Relaxed crystal structures

Hg6SiSe8 (P-42m), relaxed in r2SCAN+rVV10:
{"group": "P-42m", "cell": {"a": 6.087, "c": 11.405}, "sites": [["Hg", "1a", 0, 0, 0], ["Hg", "1d", 0.5, 0.5, 0], ["Hg", "4m", 0, 0.5, 0.2734], ["Si", "1b", 0.5, 0.5, 0.5], ["Se", "4n", 0.2486, 0.2486, 0.1365], ["Se", "4n", 0.2613, 0.2613, 0.5886]]}

SiSe2 (P-3m1), relaxed in r2SCAN+rVV10:
{"group": "P-3m1", "cell": {"a": 3.484, "c": 6.188}, "sites": [["Si", "1a", 0, 0, 0], ["Se", "2d", "1/3", "2/3", 0.23]]}

Si9Se2 (P-4m2), relaxed in r2SCAN+rVV10:
{"group": "P-4m2", "cell": {"a": 3.794, "c": 16.518}, "sites": [["Si", "1a", 0, 0, 0], ["Si", "2g", 0, 0.5, 0.083], ["Si", "2f", 0.5, 0.5, 0.1661], ["Si", "2g", 0, 0.5, 0.7509], ["Si", "2e", 0, 0, 0.331], ["Se", "2g", 0, 0.5, 0.4158]]}

Si4Se (Cmcm), relaxed in r2SCAN+rVV10:
{"group": "Cmcm", "cell": {"a": 3.883, "b": 30.122, "c": 3.704}, "sites": [["Si", "4c", 0, 0.0233, 0.25], ["Si", "4c", 0, 0.5677, 0.25], ["Si", "4c", 0, 0.3856, 0.25], ["Si", "4c", 0, 0.8416, 0.25], ["Se", "4c", 0, 0.206, 0.25]]}

Si6Se (Cmcm), relaxed in r2SCAN+rVV10:
{"group": "Cmcm", "cell": {"a": 3.872, "b": 40.877, "c": 3.747}, "sites": [["Si", "4c", 0, 0.017, 0.25], ["Si", "4c", 0, 0.5499, 0.25], ["Si", "4c", 0, 0.4161, 0.25], ["Si", "4c", 0, 0.8832, 0.25], ["Si", "4c", 0, 0.1508, 0.25], ["Si", "4c", 0, 0.6833, 0.25], ["Se", "4c", 0, 0.2819, 0.25]]}

Si5Se (Cmcm), relaxed in r2SCAN+rVV10:
{"group": "Cmcm", "cell": {"a": 3.729, "b": 35.502, "c": 3.876}, "sites": [["Si", "4c", 0, 0.0189, 0.25], ["Si", "4c", 0, 0.5582, 0.25], ["Si", "4c", 0, 0.404, 0.25], ["Si", "4c", 0, 0.8646, 0.25], ["Si", "4c", 0, 0.1728, 0.25], ["Se", "4c", 0, 0.7129, 0.25]]}

Si6Se (I-4m2), relaxed in r2SCAN+rVV10:
{"group": "I-4m2", "cell": {"a": 3.802, "c": 81.736}, "sites": [["Si", "2a", 0, 0, 0], ["Si", "4f", 0, 0.5, 0.0168], ["Si", "4e", 0, 0, 0.5335], ["Si", "4f", 0, 0.5, 0.9497], ["Si", "4e", 0, 0, 0.067], ["Si", "4f", 0, 0.5, 0.0838], ["Si", "4e", 0, 0, 0.6005], ["Si", "4f", 0, 0.5, 0.8827], ["Si", "4e", 0, 0, 0.1341], ["Si", "4f", 0, 0.5, 0.1508], ["Si", "4e", 0, 0, 0.6676], ["Si", "4f", 0, 0.5, 0.8159], ["Si", "2c", 0, 0.5, 0.25], ["Se", "4e", 0, 0, 0.2012], ["Se", "4e", 0, 0, 0.7329]]}

Si6Se (Pmma), relaxed in r2SCAN+rVV10:
{"group": "Pmma", "cell": {"a": 3.876, "b": 3.751, "c": 40.811}, "sites": [["Si", "2e", 0.25, 0, 0.0165], ["Si", "2f", 0.25, 0.5, 0.0505], ["Si", "2f", 0.25, 0.5, 0.9166], ["Si", "2e", 0.25, 0, 0.8825], ["Si", "2e", 0.25, 0, 0.1504], ["Si", "2f", 0.25, 0.5, 0.1844], ["Si", "2f", 0.25, 0.5, 0.7827], ["Si", "2e", 0.25, 0, 0.7486], ["Si", "2e", 0.25, 0, 0.2843], ["Si", "2f", 0.25, 0.5, 0.3183], ["Si", "2f", 0.25, 0.5, 0.6492], ["Si", "2e", 0.25, 0, 0.484], ["Se", "2e", 0.25, 0, 0.6144], ["Se", "2f", 0.25, 0.5, 0.4494]]}
